Relaxed surfaces of Ir15Ni6Cu2Au4 (C2/m)

Miller indices refer to the conventional cell with roughly a = 4.7 Å, b = 8.2 Å, c = 19.6 Å, beta = 90.0°. A slab's termination, or an adsorbate's site, needn't be the most stable one. Unless it was free, the lattice is the bulk crystal's, which may come from another functional.

A (001) slab (4 Au, 2 Cu, 15 Ir and 6 Ni atoms, net moment 4.1 μB), relaxed in r2SCAN:
27
Lattice="4.6868 0 0 2.3434 4.063 0 0 0 31.4983" pbc="T T F"
Au 0.905 1.354 7.15
Au 3.249 2.709 7.15
Cu 3.248 0 7.28
Ni 0.09 0 9.284
Ni 2.486 1.325 9.284
Ni 4.829 2.738 9.284
Ir 1.684 0 11.297
Ir 4.033 1.357 11.299
Ir 1.689 2.706 11.299
Ir 3.25 0 13.529
Ir 0.906 1.355 13.525
Ir 3.249 2.708 13.525
Ir 0.124 0 15.749
Ir 2.467 1.354 15.749
Ir 4.811 2.709 15.749
Ir 1.685 0 17.97
Ir 4.029 1.355 17.973
Ir 1.686 2.708 17.973
Ir 3.251 0 20.201
Ir 0.902 1.357 20.2
Ir 3.246 2.706 20.2
Ni 0.158 0 22.215
Ni 2.449 1.325 22.215
Ni 4.792 2.738 22.215
Cu 1.686 0 24.218
Au 4.03 1.354 24.349
Au 1.686 2.709 24.349

A (001) slab with H added as an adsorbate (12 Au, 6 Cu, 1 H, 45 Ir and 18 Ni atoms, net moment 11.1 μB), relaxed in r2SCAN with the first 45 atoms held:
82
Lattice="7.0301 4.063 0 -7.0301 4.063 0 0 0 31.4983" pbc="T T F"
Au 0.905 1.354 5.9
Au -1.438 2.709 5.9
Au 3.249 2.709 5.9
Au -1.438 5.417 5.9
Au 3.249 5.417 5.9
Au 0.905 6.772 5.9
Cu -3.782 4.063 6.03
Cu 0.905 4.063 6.03
Cu 5.592 4.063 6.03
Ni -2.201 1.325 8.034
Ni -4.544 2.738 8.034
Ni 0.142 2.738 8.034
Ni -6.94 4.063 8.034
Ni -2.253 4.063 8.034
Ni 2.433 4.063 8.034
Ni -4.544 5.388 8.034
Ni 0.142 5.388 8.034
Ni -2.201 6.801 8.034
Ir -0.654 1.357 10.049
Ir -2.998 2.706 10.049
Ir 1.689 2.706 10.049
Ir -5.346 4.063 10.047
Ir -0.659 4.063 10.047
Ir 4.028 4.063 10.047
Ir -2.998 5.42 10.049
Ir 1.689 5.42 10.049
Ir -0.654 6.769 10.049
Ir 0.906 1.355 12.275
Ir -1.438 2.708 12.275
Ir 3.249 2.708 12.275
Ir -3.78 4.063 12.279
Ir 0.906 4.063 12.279
Ir 5.593 4.063 12.279
Ir -1.438 5.418 12.275
Ir 3.249 5.418 12.275
Ir 0.906 6.771 12.275
Ir -2.219 1.354 14.499
Ir -4.563 2.709 14.499
Ir 0.124 2.709 14.499
Ir -6.906 4.063 14.499
Ir -2.219 4.063 14.499
Ir 2.467 4.063 14.499
Ir -4.563 5.417 14.499
Ir 0.124 5.417 14.499
Ir -2.219 6.772 14.499
Ir -0.657 1.355 16.719
Ir -3.001 2.708 16.719
Ir 1.685 2.707 16.719
Ir -5.346 4.064 16.719
Ir -0.658 4.062 16.721
Ir 4.027 4.064 16.716
Ir -3.003 5.418 16.722
Ir 1.685 5.418 16.719
Ir -0.658 6.773 16.722
Ir 0.9 1.358 18.943
Ir -1.447 2.706 18.942
Ir 3.246 2.71 18.941
Ir -3.78 4.061 18.943
Ir 0.908 4.067 18.943
Ir 5.588 4.064 18.942
Ir -1.443 5.421 18.943
Ir 0.902 6.766 18.942
Ir 3.243 5.422 18.97
Ni -2.196 1.325 20.977
Ni 0.11 2.727 20.955
Ni -4.603 2.773 20.97
Ni 2.477 4.025 20.977
Ni -6.876 4.077 20.953
Ni -2.184 4.058 20.953
Ni -4.595 5.396 20.953
Ni 0.105 5.382 20.953
Ni -2.243 6.807 20.953
Cu -5.353 4.073 23.026
Cu -0.661 4.064 22.955
Cu 4.024 4.067 22.96
Au -3.009 2.712 23.083
Au -2.996 5.414 23.07
Au 1.682 5.422 23.083
Au -0.663 6.763 23.072
Au -0.686 1.35 23.152
Au 1.698 2.728 23.154
H 0.94 1.285 24.1

A (001) slab with H added as an adsorbate (12 Au, 6 Cu, 1 H, 45 Ir and 18 Ni atoms, net moment 11.2 μB), relaxed in r2SCAN with the first 45 atoms held:
82
Lattice="7.0301 4.063 0 -7.0301 4.063 0 0 0 31.4983" pbc="T T F"
Au 0.905 1.354 5.9
Au -1.438 2.709 5.9
Au 3.249 2.709 5.9
Au -1.438 5.417 5.9
Au 3.249 5.417 5.9
Au 0.905 6.772 5.9
Cu -3.782 4.063 6.03
Cu 0.905 4.063 6.03
Cu 5.592 4.063 6.03
Ni -2.201 1.325 8.034
Ni -4.544 2.738 8.034
Ni 0.142 2.738 8.034
Ni -6.94 4.063 8.034
Ni -2.253 4.063 8.034
Ni 2.433 4.063 8.034
Ni -4.544 5.388 8.034
Ni 0.142 5.388 8.034
Ni -2.201 6.801 8.034
Ir -0.654 1.357 10.049
Ir -2.998 2.706 10.049
Ir 1.689 2.706 10.049
Ir -5.346 4.063 10.047
Ir -0.659 4.063 10.047
Ir 4.028 4.063 10.047
Ir -2.998 5.42 10.049
Ir 1.689 5.42 10.049
Ir -0.654 6.769 10.049
Ir 0.906 1.355 12.275
Ir -1.438 2.708 12.275
Ir 3.249 2.708 12.275
Ir -3.78 4.063 12.279
Ir 0.906 4.063 12.279
Ir 5.593 4.063 12.279
Ir -1.438 5.418 12.275
Ir 3.249 5.418 12.275
Ir 0.906 6.771 12.275
Ir -2.219 1.354 14.499
Ir -4.563 2.709 14.499
Ir 0.124 2.709 14.499
Ir -6.906 4.063 14.499
Ir -2.219 4.063 14.499
Ir 2.467 4.063 14.499
Ir -4.563 5.417 14.499
Ir 0.124 5.417 14.499
Ir -2.219 6.772 14.499
Ir -0.655 1.354 16.72
Ir -2.999 2.708 16.72
Ir 1.688 2.708 16.721
Ir -5.343 4.062 16.719
Ir -0.657 4.062 16.717
Ir 4.03 4.062 16.719
Ir -2.999 5.417 16.721
Ir 1.689 5.417 16.719
Ir -0.656 6.771 16.719
Ir 0.907 1.356 18.942
Ir -1.435 2.709 18.938
Ir 3.249 2.704 18.944
Ir -3.777 4.062 18.943
Ir 5.6 4.058 18.941
Ir 3.245 5.419 18.94
Ir 0.912 4.061 18.955
Ir -1.439 5.419 18.954
Ir 0.906 6.767 18.954
Ni -2.229 1.331 20.947
Ni -4.552 2.741 20.965
Ni 0.093 2.706 20.964
Ni -2.199 4.03 20.964
Ni -6.876 4.085 20.965
Ni 2.532 4.064 20.963
Ni -4.578 5.383 20.952
Ni 0.105 5.377 20.961
Ni -2.243 6.824 20.963
Cu -5.341 4.055 22.96
Cu -0.656 4.053 22.956
Cu 4.039 4.067 23.032
Au 1.688 2.697 23.077
Au -3 5.405 23.077
Au 1.677 5.402 23.081
Au -0.654 6.75 23.081
Au -0.643 1.337 23.157
Au -3.01 2.706 23.157
H 4.766 5.327 24.125

A (001) slab with H added as an adsorbate (12 Au, 6 Cu, 1 H, 45 Ir and 18 Ni atoms, net moment 11 μB), relaxed in r2SCAN with the first 45 atoms held:
82
Lattice="7.0301 4.063 0 -7.0301 4.063 0 0 0 31.4983" pbc="T T F"
Au 0.905 1.354 5.9
Au -1.438 2.709 5.9
Au 3.249 2.709 5.9
Au -1.438 5.417 5.9
Au 3.249 5.417 5.9
Au 0.905 6.772 5.9
Cu -3.782 4.063 6.03
Cu 0.905 4.063 6.03
Cu 5.592 4.063 6.03
Ni -2.201 1.325 8.034
Ni -4.544 2.738 8.034
Ni 0.142 2.738 8.034
Ni -6.94 4.063 8.034
Ni -2.253 4.063 8.034
Ni 2.433 4.063 8.034
Ni -4.544 5.388 8.034
Ni 0.142 5.388 8.034
Ni -2.201 6.801 8.034
Ir -0.654 1.357 10.049
Ir -2.998 2.706 10.049
Ir 1.689 2.706 10.049
Ir -5.346 4.063 10.047
Ir -0.659 4.063 10.047
Ir 4.028 4.063 10.047
Ir -2.998 5.42 10.049
Ir 1.689 5.42 10.049
Ir -0.654 6.769 10.049
Ir 0.906 1.355 12.275
Ir -1.438 2.708 12.275
Ir 3.249 2.708 12.275
Ir -3.78 4.063 12.279
Ir 0.906 4.063 12.279
Ir 5.593 4.063 12.279
Ir -1.438 5.418 12.275
Ir 3.249 5.418 12.275
Ir 0.906 6.771 12.275
Ir -2.219 1.354 14.499
Ir -4.563 2.709 14.499
Ir 0.124 2.709 14.499
Ir -6.906 4.063 14.499
Ir -2.219 4.063 14.499
Ir 2.467 4.063 14.499
Ir -4.563 5.417 14.499
Ir 0.124 5.417 14.499
Ir -2.219 6.772 14.499
Ir -0.657 1.355 16.709
Ir -3 2.708 16.72
Ir 1.686 2.708 16.72
Ir -5.345 4.064 16.72
Ir -0.659 4.062 16.72
Ir 4.03 4.063 16.72
Ir -3.001 5.418 16.72
Ir 1.686 5.418 16.726
Ir -0.657 6.772 16.72
Ir 3.243 2.707 18.939
Ir -3.779 4.06 18.94
Ir 0.907 4.06 18.948
Ir -1.439 5.422 18.939
Ir 3.248 5.421 18.947
Ir 0.9 6.77 18.947
Ir 0.901 1.359 18.955
Ir -1.442 2.704 18.955
Ir 5.596 4.063 18.957
Ni -2.244 1.315 20.965
Ni 0.099 2.749 20.965
Ni -4.577 2.75 20.955
Ni -6.861 4.064 20.965
Ni -2.219 4.122 20.966
Ni 2.508 4.053 20.955
Ni -4.514 5.386 20.966
Ni 0.093 5.386 20.955
Ni -2.273 6.743 20.966
Cu -5.338 4.068 22.962
Cu -0.665 4.067 22.962
Cu 4.029 4.055 22.962
Au -0.658 1.354 23.097
Au -2.999 2.705 23.072
Au 1.68 2.709 23.072
Au 1.685 5.417 23.081
Au -0.656 6.777 23.072
Au -3.002 5.417 23.253
H -3 5.415 24.862

A (001) slab with O added as an adsorbate (12 Au, 6 Cu, 45 Ir, 18 Ni and 1 O atoms, net moment 11.2 μB), relaxed in r2SCAN with the first 45 atoms held:
82
Lattice="7.0301 4.063 0 -7.0301 4.063 0 0 0 31.4983" pbc="T T F"
Au 0.905 1.354 5.9
Au -1.438 2.709 5.9
Au 3.249 2.709 5.9
Au -1.438 5.417 5.9
Au 3.249 5.417 5.9
Au 0.905 6.772 5.9
Cu -3.782 4.063 6.03
Cu 0.905 4.063 6.03
Cu 5.592 4.063 6.03
Ni -2.201 1.325 8.034
Ni -4.544 2.738 8.034
Ni 0.142 2.738 8.034
Ni -6.94 4.063 8.034
Ni -2.253 4.063 8.034
Ni 2.433 4.063 8.034
Ni -4.544 5.388 8.034
Ni 0.142 5.388 8.034
Ni -2.201 6.801 8.034
Ir -0.654 1.357 10.049
Ir -2.998 2.706 10.049
Ir 1.689 2.706 10.049
Ir -5.346 4.063 10.047
Ir -0.659 4.063 10.047
Ir 4.028 4.063 10.047
Ir -2.998 5.42 10.049
Ir 1.689 5.42 10.049
Ir -0.654 6.769 10.049
Ir 0.906 1.355 12.275
Ir -1.438 2.708 12.275
Ir 3.249 2.708 12.275
Ir -3.78 4.063 12.279
Ir 0.906 4.063 12.279
Ir 5.593 4.063 12.279
Ir -1.438 5.418 12.275
Ir 3.249 5.418 12.275
Ir 0.906 6.771 12.275
Ir -2.219 1.354 14.499
Ir -4.563 2.709 14.499
Ir 0.124 2.709 14.499
Ir -6.906 4.063 14.499
Ir -2.219 4.063 14.499
Ir 2.467 4.063 14.499
Ir -4.563 5.417 14.499
Ir 0.124 5.417 14.499
Ir -2.219 6.772 14.499
Ir -0.656 1.355 16.717
Ir -2.999 2.709 16.724
Ir 1.687 2.708 16.717
Ir -5.343 4.062 16.716
Ir -0.656 4.061 16.718
Ir 4.03 4.063 16.723
Ir -3.001 5.418 16.721
Ir 1.687 5.418 16.724
Ir -0.655 6.773 16.721
Ir 0.904 1.357 18.933
Ir -1.439 2.705 18.943
Ir 3.248 2.708 18.942
Ir -3.778 4.063 18.946
Ir 0.91 4.063 18.944
Ir 5.595 4.064 18.943
Ir -1.439 5.421 18.939
Ir 0.905 6.77 18.944
Ir 3.247 5.421 18.976
Ni -2.176 4.056 20.944
Ni 0.111 5.379 20.944
Ni -2.237 6.805 20.945
Ni -2.174 1.326 20.977
Ni 0.116 2.726 20.96
Ni -4.606 2.786 20.972
Ni 2.472 4.011 20.977
Ni -6.862 4.077 20.959
Ni -4.594 5.388 20.959
Cu -0.654 4.062 22.937
Cu 4.029 4.069 22.935
Au -3.001 2.711 23.061
Cu -5.306 4.001 23.085
Au -2.981 5.412 23.051
Au 1.689 5.421 23.061
Au -0.658 6.755 23.051
Au -0.722 1.345 23.151
Au 1.731 2.763 23.151
O 1.039 1.129 24.366

A (001) slab with O added as an adsorbate (12 Au, 6 Cu, 45 Ir, 18 Ni and 1 O atoms, net moment 11.2 μB), relaxed in r2SCAN with the first 45 atoms held:
82
Lattice="7.0301 4.063 0 -7.0301 4.063 0 0 0 31.4983" pbc="T T F"
Au 0.905 1.354 5.9
Au -1.438 2.709 5.9
Au 3.249 2.709 5.9
Au -1.438 5.417 5.9
Au 3.249 5.417 5.9
Au 0.905 6.772 5.9
Cu -3.782 4.063 6.03
Cu 0.905 4.063 6.03
Cu 5.592 4.063 6.03
Ni -2.201 1.325 8.034
Ni -4.544 2.738 8.034
Ni 0.142 2.738 8.034
Ni -6.94 4.063 8.034
Ni -2.253 4.063 8.034
Ni 2.433 4.063 8.034
Ni -4.544 5.388 8.034
Ni 0.142 5.388 8.034
Ni -2.201 6.801 8.034
Ir -0.654 1.357 10.049
Ir -2.998 2.706 10.049
Ir 1.689 2.706 10.049
Ir -5.346 4.063 10.047
Ir -0.659 4.063 10.047
Ir 4.028 4.063 10.047
Ir -2.998 5.42 10.049
Ir 1.689 5.42 10.049
Ir -0.654 6.769 10.049
Ir 0.906 1.355 12.275
Ir -1.438 2.708 12.275
Ir 3.249 2.708 12.275
Ir -3.78 4.063 12.279
Ir 0.906 4.063 12.279
Ir 5.593 4.063 12.279
Ir -1.438 5.418 12.275
Ir 3.249 5.418 12.275
Ir 0.906 6.771 12.275
Ir -2.219 1.354 14.499
Ir -4.563 2.709 14.499
Ir 0.124 2.709 14.499
Ir -6.906 4.063 14.499
Ir -2.219 4.063 14.499
Ir 2.467 4.063 14.499
Ir -4.563 5.417 14.499
Ir 0.124 5.417 14.499
Ir -2.219 6.772 14.499
Ir -0.657 1.356 16.72
Ir -2.998 2.707 16.72
Ir 1.686 2.711 16.719
Ir -5.345 4.061 16.716
Ir -0.657 4.063 16.72
Ir 4.031 4.064 16.719
Ir -2.997 5.418 16.719
Ir 1.687 5.418 16.722
Ir -0.655 6.771 16.722
Ir 0.907 1.358 18.933
Ir -1.436 2.71 18.945
Ir 3.249 2.706 18.935
Ir -3.777 4.065 18.935
Ir 5.599 4.06 18.947
Ir 3.245 5.421 18.946
Ir 0.912 4.06 18.96
Ir -1.441 5.421 18.959
Ir 0.906 6.771 18.958
Ni -4.578 5.387 20.937
Ni -2.231 1.332 20.968
Ni 0.092 2.689 20.965
Ni -4.541 2.759 20.96
Ni 4.77 2.77 20.96
Ni -2.217 4.024 20.965
Ni -6.871 4.106 20.96
Ni 2.545 4.056 20.96
Ni 0.101 5.375 20.957
Cu -5.339 4.068 22.939
Cu -0.654 4.064 22.936
Au 1.685 2.705 23.05
Au -3 5.412 23.049
Au 1.676 5.415 23.049
Au -0.649 6.76 23.05
Cu 4.004 4.012 23.11
Au -0.617 1.357 23.182
Au -3.014 2.745 23.182
O 4.659 5.156 24.444
